Relaxed structures from a DFT study of CH3CH(CH3)CH2C(CH3)CH3 adsorbed on Ru(0001)

They can include metastable forms and reference structures, such as a clean host or a free molecule. Learned potentials proposed many of the starting structures, and made any amorphous part.

A slab (C7H15Ru64), relaxed in rev-vdW-DF2 with the first 32 atoms held:
86
Lattice="10.8425 0 0 -5.4212 9.3898 0 0 0 25" pbc="T T F"
Ru 0 1.565 6
Ru 2.711 1.565 6
Ru 5.421 1.565 6
Ru 8.132 1.565 6
Ru -1.355 3.912 6
Ru 1.355 3.912 6
Ru 4.066 3.912 6
Ru 6.777 3.912 6
Ru -2.711 6.26 6
Ru 0 6.26 6
Ru 2.711 6.26 6
Ru 5.421 6.26 6
Ru -4.066 8.607 6
Ru -1.355 8.607 6
Ru 1.355 8.607 6
Ru 4.066 8.607 6
Ru 1.355 0.783 8.138
Ru 4.066 0.783 8.138
Ru 6.777 0.783 8.138
Ru 9.487 0.783 8.138
Ru 0 3.13 8.138
Ru 2.711 3.13 8.138
Ru 5.421 3.13 8.138
Ru 8.132 3.13 8.138
Ru -1.355 5.477 8.138
Ru 1.355 5.477 8.138
Ru 4.066 5.477 8.138
Ru 6.777 5.477 8.138
Ru -2.711 7.825 8.138
Ru 0 7.825 8.138
Ru 2.711 7.825 8.138
Ru 5.421 7.825 8.138
Ru 0.007 1.565 10.283
Ru 2.719 1.564 10.263
Ru 5.427 1.563 10.274
Ru 8.142 1.561 10.271
Ru -1.346 3.9 10.273
Ru 1.36 3.908 10.265
Ru 4.07 3.908 10.268
Ru 6.781 3.909 10.273
Ru -2.709 6.266 10.263
Ru 0.008 6.259 10.264
Ru 2.714 6.257 10.268
Ru 5.428 6.253 10.266
Ru -4.048 8.596 10.264
Ru -1.356 8.6 10.258
Ru 1.365 8.601 10.275
Ru 4.069 8.602 10.28
Ru 1.351 0.8 12.338
Ru 4.095 0.798 12.319
Ru 6.784 0.78 12.333
Ru 9.474 0.791 12.333
Ru 0.003 3.131 12.333
Ru 2.713 3.15 12.328
Ru 5.423 3.13 12.336
Ru 8.132 3.113 12.329
Ru 6.763 5.445 12.32
Ru -1.351 5.469 12.332
Ru 1.367 5.476 12.332
Ru 4.053 5.462 12.325
Ru 0.018 7.839 12.323
Ru 2.699 7.821 12.336
Ru 5.4 7.821 12.335
Ru -2.713 7.821 12.396
H -1.505 5.511 14.314
H 1.497 0.563 14.417
H 5.687 7.818 14.492
C -2.955 7.946 14.574
H 3.291 0.603 14.726
H 6.496 6.22 14.682
C 2.36 0.039 14.926
C 6.566 7.289 14.956
H -0.862 7.969 15.04
H 0.748 6.289 15.106
C -1.389 5.91 15.376
C -1.753 7.4 15.373
H 0.366 4.663 15.73
C 0.074 5.723 15.772
H 7.515 5 15.915
H 2.122 0.185 16.004
H 6.365 7.359 16.048
H -1.915 3.971 16.194
C -2.279 5.009 16.233
H -1.901 7.688 16.44
H 0.235 6.084 16.802
H -2.242 5.341 17.284

A slab (C7H15Ru64), relaxed in rev-vdW-DF2 with the first 32 atoms held:
86
Lattice="10.8425 0 0 -5.4212 9.3898 0 0 0 25" pbc="T T F"
Ru 0 1.565 6
Ru 2.711 1.565 6
Ru 5.421 1.565 6
Ru 8.132 1.565 6
Ru -1.355 3.912 6
Ru 1.355 3.912 6
Ru 4.066 3.912 6
Ru 6.777 3.912 6
Ru -2.711 6.26 6
Ru 0 6.26 6
Ru 2.711 6.26 6
Ru 5.421 6.26 6
Ru -4.066 8.607 6
Ru -1.355 8.607 6
Ru 1.355 8.607 6
Ru 4.066 8.607 6
Ru 1.355 0.783 8.138
Ru 4.066 0.783 8.138
Ru 6.777 0.783 8.138
Ru 9.487 0.783 8.138
Ru 0 3.13 8.138
Ru 2.711 3.13 8.138
Ru 5.421 3.13 8.138
Ru 8.132 3.13 8.138
Ru -1.355 5.477 8.138
Ru 1.355 5.477 8.138
Ru 4.066 5.477 8.138
Ru 6.777 5.477 8.138
Ru -2.711 7.825 8.138
Ru 0 7.825 8.138
Ru 2.711 7.825 8.138
Ru 5.421 7.825 8.138
Ru 0.01 1.56 10.275
Ru 2.719 1.561 10.269
Ru 5.432 1.561 10.264
Ru 8.137 1.554 10.273
Ru -1.347 3.917 10.263
Ru 1.361 3.907 10.266
Ru 4.075 3.91 10.269
Ru 6.781 3.911 10.264
Ru -2.696 6.25 10.259
Ru -0.004 6.251 10.264
Ru 2.72 6.255 10.281
Ru 5.426 6.253 10.275
Ru -4.059 8.607 10.277
Ru -1.35 8.607 10.263
Ru 1.361 8.606 10.283
Ru 4.069 8.604 10.271
Ru 1.363 0.784 12.337
Ru 4.069 0.804 12.327
Ru 6.78 0.782 12.333
Ru 9.492 0.766 12.33
Ru 0.018 3.099 12.319
Ru 2.726 3.116 12.325
Ru 5.413 3.128 12.332
Ru 8.134 3.12 12.333
Ru 1.381 5.475 12.335
Ru 4.083 5.474 12.336
Ru 6.764 5.491 12.325
Ru -2.731 7.838 12.32
Ru 0.011 7.844 12.337
Ru 2.732 7.836 12.333
Ru 5.419 7.822 12.332
Ru -1.344 5.473 12.397
H 8.281 3.159 14.314
H -0.167 7.619 14.425
H 1.082 5.501 14.504
C -1.118 5.606 14.577
H 0.292 3.897 14.703
H -1.966 7.646 14.707
C -1.032 7.09 14.923
C 0.208 4.965 14.969
H -3.214 5.61 15.032
H 6.029 3.925 15.121
C 8.169 3.558 15.376
C -2.32 5.05 15.371
H 6.423 2.299 15.736
C 6.709 3.361 15.78
H -0.728 2.651 15.895
H -0.816 7.244 16.005
H 0.402 5.046 16.062
H 8.706 1.624 16.2
C 9.071 2.662 16.228
H -2.179 5.342 16.438
H 6.553 3.717 16.813
H 9.049 3.001 17.277

A slab (C7H15Ru64), relaxed in rev-vdW-DF2 with the first 32 atoms held:
86
Lattice="10.8425 0 0 -5.4212 9.3898 0 0 0 25" pbc="T T F"
Ru 0 1.565 6
Ru 2.711 1.565 6
Ru 5.421 1.565 6
Ru 8.132 1.565 6
Ru -1.355 3.912 6
Ru 1.355 3.912 6
Ru 4.066 3.912 6
Ru 6.777 3.912 6
Ru -2.711 6.26 6
Ru 0 6.26 6
Ru 2.711 6.26 6
Ru 5.421 6.26 6
Ru -4.066 8.607 6
Ru -1.355 8.607 6
Ru 1.355 8.607 6
Ru 4.066 8.607 6
Ru 1.355 0.783 8.138
Ru 4.066 0.783 8.138
Ru 6.777 0.783 8.138
Ru 9.487 0.783 8.138
Ru 0 3.13 8.138
Ru 2.711 3.13 8.138
Ru 5.421 3.13 8.138
Ru 8.132 3.13 8.138
Ru -1.355 5.477 8.138
Ru 1.355 5.477 8.138
Ru 4.066 5.477 8.138
Ru 6.777 5.477 8.138
Ru -2.711 7.825 8.138
Ru 0 7.825 8.138
Ru 2.711 7.825 8.138
Ru 5.421 7.825 8.138
Ru 0.009 1.566 10.278
Ru 2.719 1.561 10.264
Ru 5.428 1.561 10.276
Ru 8.136 1.563 10.27
Ru -1.348 3.903 10.282
Ru 1.362 3.909 10.269
Ru 4.074 3.908 10.267
Ru 6.784 3.909 10.278
Ru -2.707 6.265 10.259
Ru 0.012 6.252 10.258
Ru 2.716 6.256 10.269
Ru 5.428 6.255 10.265
Ru -4.055 8.6 10.258
Ru -1.359 8.604 10.258
Ru 1.366 8.604 10.283
Ru 4.069 8.6 10.278
Ru 1.344 0.792 12.326
Ru 4.081 0.805 12.328
Ru 6.79 0.794 12.335
Ru 9.489 0.781 12.334
Ru 0.012 3.119 12.335
Ru 2.714 3.133 12.332
Ru 5.421 3.127 12.338
Ru 8.13 3.11 12.334
Ru -1.342 5.451 12.326
Ru 1.385 5.46 12.327
Ru 4.062 5.473 12.331
Ru 6.769 5.456 12.333
Ru 0.021 7.825 12.33
Ru 2.727 7.819 12.336
Ru 5.402 7.83 12.323
Ru -2.709 7.825 12.376
H -1.307 5.937 14.329
H -0.361 7.534 14.274
C -2.545 7.703 14.553
H 7.091 5.858 14.673
H 3.71 0.333 14.825
C -1.224 6.979 14.773
H 1.927 0.244 14.922
H 6.167 7.376 14.924
C -3.705 6.883 15.109
C -2.56 9.098 15.169
H 0.929 5.415 15.541
H -0.564 4.559 15.99
H 1.125 7.945 16.001
H -3.621 6.74 16.207
C -0.667 6.736 16.211
C 0.088 5.406 16.257
H -2.502 9.053 16.277
H -0.26 8.856 16.642
C 0.244 7.881 16.662
H -1.538 6.674 16.89
H 0.503 5.222 17.259
H 0.603 7.704 17.686

A slab (C7H15Ru64), relaxed in rev-vdW-DF2 with the first 32 atoms held:
86
Lattice="10.8425 0 0 -5.4212 9.3898 0 0 0 25" pbc="T T F"
Ru 0 1.565 6
Ru 2.711 1.565 6
Ru 5.421 1.565 6
Ru 8.132 1.565 6
Ru -1.355 3.912 6
Ru 1.355 3.912 6
Ru 4.066 3.912 6
Ru 6.777 3.912 6
Ru -2.711 6.26 6
Ru 0 6.26 6
Ru 2.711 6.26 6
Ru 5.421 6.26 6
Ru -4.066 8.607 6
Ru -1.355 8.607 6
Ru 1.355 8.607 6
Ru 4.066 8.607 6
Ru 1.355 0.783 8.138
Ru 4.066 0.783 8.138
Ru 6.777 0.783 8.138
Ru 9.487 0.783 8.138
Ru 0 3.13 8.138
Ru 2.711 3.13 8.138
Ru 5.421 3.13 8.138
Ru 8.132 3.13 8.138
Ru -1.355 5.477 8.138
Ru 1.355 5.477 8.138
Ru 4.066 5.477 8.138
Ru 6.777 5.477 8.138
Ru -2.711 7.825 8.138
Ru 0 7.825 8.138
Ru 2.711 7.825 8.138
Ru 5.421 7.825 8.138
Ru 0.007 1.56 10.265
Ru 2.717 1.565 10.258
Ru 5.428 1.562 10.264
Ru 8.138 1.563 10.269
Ru -1.35 3.907 10.278
Ru 1.369 3.9 10.257
Ru 4.065 3.905 10.258
Ru 6.783 3.907 10.278
Ru -2.703 6.253 10.271
Ru 0.004 6.26 10.281
Ru 2.719 6.263 10.26
Ru 5.43 6.258 10.281
Ru -4.063 8.603 10.277
Ru -1.344 8.601 10.278
Ru 1.362 8.603 10.268
Ru 4.071 8.604 10.268
Ru 1.355 0.758 12.326
Ru 4.075 0.76 12.323
Ru 6.782 0.779 12.333
Ru 9.482 0.779 12.331
Ru -0.025 3.124 12.328
Ru 5.442 3.13 12.331
Ru 8.132 3.126 12.338
Ru -1.368 5.479 12.334
Ru 1.349 5.489 12.332
Ru 4.089 5.499 12.326
Ru 6.793 5.479 12.334
Ru -2.707 7.819 12.334
Ru -0.002 7.837 12.336
Ru 5.426 7.83 12.336
Ru 2.716 7.854 12.328
Ru 2.709 3.123 12.375
H 1.673 5.278 14.261
H 3.517 5.287 14.396
C 2.648 3.312 14.551
H 0.474 2.971 14.723
H 1.477 1.491 14.846
H 4.84 3.232 14.764
C 2.574 4.813 14.794
H 4.016 1.653 14.954
C 1.439 2.566 15.103
C 3.926 2.735 15.155
H 2.725 7.447 15.625
H 0.442 6.274 15.932
H 1.39 2.623 16.211
C 2.401 5.382 16.236
H 4.208 6.616 16.151
H 3.948 2.86 16.258
C 3.131 6.722 16.353
H 0.361 4.608 16.544
C 0.924 5.548 16.609
H 2.871 4.659 16.928
H 3.007 7.152 17.358
H 0.828 5.931 17.636

A slab (C7H15Ru64), relaxed in rev-vdW-DF2 with the first 32 atoms held:
86
Lattice="10.8425 0 0 -5.4212 9.3898 0 0 0 25" pbc="T T F"
Ru 0 1.565 6
Ru 2.711 1.565 6
Ru 5.421 1.565 6
Ru 8.132 1.565 6
Ru -1.355 3.912 6
Ru 1.355 3.912 6
Ru 4.066 3.912 6
Ru 6.777 3.912 6
Ru -2.711 6.26 6
Ru 0 6.26 6
Ru 2.711 6.26 6
Ru 5.421 6.26 6
Ru -4.066 8.607 6
Ru -1.355 8.607 6
Ru 1.355 8.607 6
Ru 4.066 8.607 6
Ru 1.355 0.783 8.138
Ru 4.066 0.783 8.138
Ru 6.777 0.783 8.138
Ru 9.487 0.783 8.138
Ru 0 3.13 8.138
Ru 2.711 3.13 8.138
Ru 5.421 3.13 8.138
Ru 8.132 3.13 8.138
Ru -1.355 5.477 8.138
Ru 1.355 5.477 8.138
Ru 4.066 5.477 8.138
Ru 6.777 5.477 8.138
Ru -2.711 7.825 8.138
Ru 0 7.825 8.138
Ru 2.711 7.825 8.138
Ru 5.421 7.825 8.138
Ru 0.008 1.566 10.278
Ru 2.719 1.561 10.264
Ru 5.427 1.56 10.277
Ru 8.136 1.563 10.27
Ru -1.347 3.905 10.282
Ru 1.362 3.909 10.269
Ru 4.074 3.908 10.268
Ru 6.784 3.908 10.276
Ru -2.71 6.265 10.257
Ru 0.013 6.254 10.259
Ru 2.716 6.256 10.269
Ru 5.428 6.255 10.264
Ru -4.054 8.602 10.258
Ru -1.357 8.601 10.259
Ru 1.366 8.605 10.282
Ru 4.07 8.599 10.279
Ru 1.342 0.797 12.324
Ru 4.081 0.799 12.332
Ru 6.791 0.793 12.334
Ru 9.489 0.782 12.334
Ru 0.014 3.118 12.336
Ru 2.712 3.135 12.332
Ru 5.423 3.13 12.338
Ru 8.129 3.111 12.334
Ru -1.345 5.46 12.33
Ru 1.385 5.461 12.328
Ru 4.063 5.472 12.331
Ru 6.764 5.452 12.328
Ru 0.03 7.828 12.327
Ru 2.724 7.82 12.336
Ru 5.406 7.831 12.326
Ru -2.712 7.821 12.375
H -1.319 5.9 14.269
H -0.408 7.508 14.363
C -2.557 7.709 14.551
H 3.865 0.277 14.723
H 6.937 5.979 14.768
C -1.277 6.918 14.785
H 2.086 0.327 14.935
H 6.132 7.573 14.886
C -3.785 7.02 15.135
C -2.431 9.115 15.133
H 1.141 5.846 15.609
H -0.946 4.373 15.963
H 1.097 7.554 16.102
C -0.832 6.526 16.228
H -3.736 6.966 16.242
H -2.295 9.093 16.235
C 0.694 6.555 16.328
H -2.461 5.083 16.563
C -1.367 5.147 16.626
H -1.247 7.288 16.913
H 1.029 6.266 17.335
H -1.071 4.903 17.658
